Relaxed point defects in Al2NiMn (R-3m)

Each is one defect in a periodic cell, named by the atoms that it adds and removes. Nearby atoms may have rearranged, and its site needn't be the most stable one. Unless it was free, the lattice is the bulk crystal's, which may come from another functional.

One Mn vacancy (Al32Mn15Ni16, net moment 3.6 μB), relaxed in r2SCAN:
63
Lattice="4.1411 -7.1726 0 -12.4234 7.1726 0 -20.7056 11.9544 -13.7572" pbc="T T T"
Al -20.706 11.954 -13.728
Mn -22.783 10.755 -12.942
Mn -24.847 14.345 -12.938
Mn -28.988 14.354 -12.942
Mn -31.051 17.927 -12.942
Al -20.706 9.57 -11.87
Al -26.923 13.147 -11.87
Al -22.771 13.147 -11.87
Al -28.988 16.736 -11.904
Ni -18.626 8.373 -11.279
Ni -24.847 11.944 -11.279
Ni -26.926 15.546 -11.279
Ni -20.706 11.954 -11.185
Al -16.564 7.172 -10.328
Al -22.776 10.759 -10.328
Al -18.635 10.759 -10.328
Al -24.847 14.345 -10.312
Ni -16.564 9.564 -9.404
Ni -14.531 5.956 -9.331
Ni -20.706 9.606 -9.331
Ni -22.74 13.129 -9.331
Al -12.423 4.803 -8.782
Al -18.653 8.358 -8.782
Al -14.476 8.358 -8.782
Al -20.706 11.954 -8.654
Mn -10.43 3.541 -7.74
Mn -12.423 7.173 -7.675
Mn -16.564 7.262 -7.74
Mn -18.557 10.714 -7.74
Al -8.282 2.532 -6.795
Al -14.616 5.906 -6.795
Al -10.23 5.906 -6.795
Al -16.564 9.564 -6.804
Mn -12.423 4.805 -6.088
Mn -18.655 8.356 -6.088
Mn -14.474 8.356 -6.088
Al -10.3 3.617 -5.09
Al -16.564 7.111 -5.09
Al -18.688 10.79 -5.09
Al -12.423 7.173 -5.025
Ni -8.282 2.356 -4.298
Ni -14.464 5.994 -4.298
Ni -10.383 5.994 -4.298
Ni -16.564 9.564 -4.341
Al -6.195 1.205 -3.461
Al -12.423 4.763 -3.461
Al -8.282 4.782 -3.51
Al -14.51 8.378 -3.461
Ni -4.141 -0.019 -2.601
Ni -10.337 3.596 -2.601
Ni -6.228 3.596 -2.601
Ni -12.423 7.173 -2.551
Al -2.081 -1.201 -1.857
Al -8.282 2.403 -1.857
Al -4.141 2.391 -1.868
Al -10.342 5.971 -1.857
Mn 0 -2.369 -0.829
Mn -6.23 1.185 -0.829
Mn -2.052 1.185 -0.829
Mn -8.282 4.782 -0.834
Al -4.141 0.004 -0.045
Al -10.356 3.585 -0.045
Al -6.209 3.585 -0.045
